Relaxed crystal structures

Mg2Cd (Cmcm), relaxed in r2SCAN:
{"group": "Cmcm", "cell": {"a": 3.227, "b": 15.843, "c": 5.007}, "sites": [["Mg", "4c", 0, 0.0573, 0.25], ["Mg", "4c", 0, 0.7264, 0.25], ["Cd", "4c", 0, 0.3888, 0.25]]}

MgHg2 (I4/mmm), relaxed in PBE:
{"group": "I4/mmm", "cell": {"a": 3.925, "c": 8.868}, "sites": [["Mg", "2a", 0, 0, 0], ["Hg", "4e", 0, 0, 0.3331]]}

Ba2Mg (I4/mmm), relaxed in r2SCAN:
{"group": "I4/mmm", "cell": {"a": 4.41, "c": 15.621}, "sites": [["Mg", "2a", 0, 0, 0], ["Ba", "4e", 0, 0, 0.365]]}

Ra2Mg (I4/mmm), relaxed in r2SCAN:
{"group": "I4/mmm", "cell": {"a": 4.541, "c": 16.121}, "sites": [["Mg", "2a", 0, 0, 0], ["Ra", "4e", 0, 0, 0.3636]]}

BaMgHg (P63/mmc), relaxed in r2SCAN:
{"group": "P6_3/mmc", "cell": {"a": 5.078, "c": 9.174}, "sites": [["Ba", "2a", 0, 0, 0], ["Mg", "2c", "1/3", "2/3", 0.25], ["Hg", "2d", "1/3", "2/3", 0.75]]}

MgHg2 (Fddd), relaxed in r2SCAN:
{"group": "Fddd", "origin": 1, "cell": {"a": 8.927, "b": 5.121, "c": 11.493}, "sites": [["Mg", "8a", 0, 0, 0], ["Hg", "16e", 0.3325, 0, 0]]}

RaMg (Pm-3m), relaxed in PBEsol:
{"group": "Pm-3m", "cell": {"a": 4.399}, "sites": [["Mg", "1a", 0, 0, 0], ["Ra", "1b", 0.5, 0.5, 0.5]]}

Ra3Mg2Hg (P4/mmm), relaxed in PBEsol:
{"group": "P4/mmm", "cell": {"a": 4.302, "c": 13.137}, "sites": [["Hg", "1a", 0, 0, 0], ["Mg", "2g", 0, 0, 0.3299], ["Ra", "2h", 0.5, 0.5, 0.1542], ["Ra", "1d", 0.5, 0.5, 0.5]]}

Ra3Mg2Hg (P-3m1), relaxed in PBEsol:
{"group": "P-3m1", "cell": {"a": 6.11, "c": 7.498}, "sites": [["Hg", "1a", 0, 0, 0], ["Mg", "2d", "1/3", "2/3", 0.646], ["Ra", "2d", "1/3", "2/3", 0.1508], ["Ra", "1b", 0, 0, 0.5]]}

Ra3Mg2Hg (P-3m1), relaxed in r2SCAN:
{"group": "P-3m1", "cell": {"a": 6.249, "c": 7.679}, "sites": [["Hg", "1a", 0, 0, 0], ["Mg", "2d", "1/3", "2/3", 0.6433], ["Ra", "2d", "1/3", "2/3", 0.1506], ["Ra", "1b", 0, 0, 0.5]]}
